Trigonal Mg6MnAs2 from first principles

This crystal was modelled from Sc6MnAs2 (P-62m; itself a constructed crystal) by replacing Sc by Mg, then rearranging the Mn and As atoms into a pattern of space group P3.

Method
VASP relaxed the cell in PBEsol, with PBE PAW potentials (Mg, Mn_pv, As), a 500 eV cutoff, Gaussian smearing of 0.1 eV. That geometry also served for the hybrid HSE06 (VASP).

Computing times, on virtual CPUs of a shared Intel Xeon server
Method | k-points | One run
PBEsol (VASP) | 5×5×4 | not given
r2SCAN+SOC (VASP) | 5×5×4 | not given
r2SCAN (VASP) | 5×5×4 | not given
mBEEF (VASP) | 5×5×4 | not given
HSE06 (VASP) | 6×6×4 | not given
PBEsol+DMFT (w2dynamics) | 6×6×4 | 17 min on 8 CPUs
One run is the wall time to compute the 18-atom cell from scratch, at fixed geometry with those k-points, plus any analysis of its bands, orbitals and charges, which differs between methods. HSE06 (VASP) takes its exact exchange from every second k-point along each axis. DMFT's k-points and times are for primitive cells, which can have fewer atoms, and one run covers its bands and all the iterations of its loop.

The formation energy's elemental references include antiferromagnetic fcc Mn. HSE06 tends to make a metal's bands too wide and its moments too large, so a GGA is often nearer to measurement. The density of states is a broadened average over interpolated bands, and can be 20% or more from the value at the Fermi level itself. Bulk Mg6MnAs2 (P3 order) was computed with parallel spins. At its relaxed geometry under PBEsol, one antiparallel start ends about 20 meV per magnetic atom higher, and no other order was tried.

Structure
Trigonal, P3 (No. 143), with a = 7.064 Å, c = 8.323 Å
Mg 3d (0.4005, 0.0060, 0.005), 3d (0.0119, 0.4175, 0.492), 3d (0.2511, 0.2494, 0.247), 3d (0.2557, 0.2536, 0.767)
Mn 1a (0, 0, 0.006), 1b (1/3, 2/3, 0.237)
As 1a (0, 0, 0.512), 1b (1/3, 2/3, 0.719), 1c (2/3, 1/3, 0.268), 1c (2/3, 1/3, 0.723)

Stability
At 0 K, the machine-learned potential MACE-MPA-0 finds no imaginary vibration at the zone centre. In PBEsol another ordering, of space group P-62m, lies 29 meV/atom lower.

Properties
Formation energy (eV/atom): PBEsol gives −0.107
Spin moment per atom (μB): PBEsol gives 0.33, HSE06 gives 0.48
Volume per atom (Å³): PBEsol gives 19.98
Density of states within 0.4 eV of E_F (states/eV per atom): PBEsol gives 0.55, HSE06 gives 0.33

It has no band gap in PBEsol, and the states at the Fermi level are mainly Mn d. It has none in HSE06 either. r2SCAN-L in the program VASP has no result, as it failed a test of convergence. Dynamical mean-field theory (PBEsol+DMFT in w2dynamics; U = 6 eV and J = 0.76 eV on Mn d; a static U of 2 eV on As p) describes the paramagnet at 600 K. Such results depend on U and J, and some true Mott insulators stay metals. The paramagnet is a metal whose carriers scatter strongly off the large moments of Mn, so no mass enhancement is given. It has unscreened d moments of up to 3.3 μB.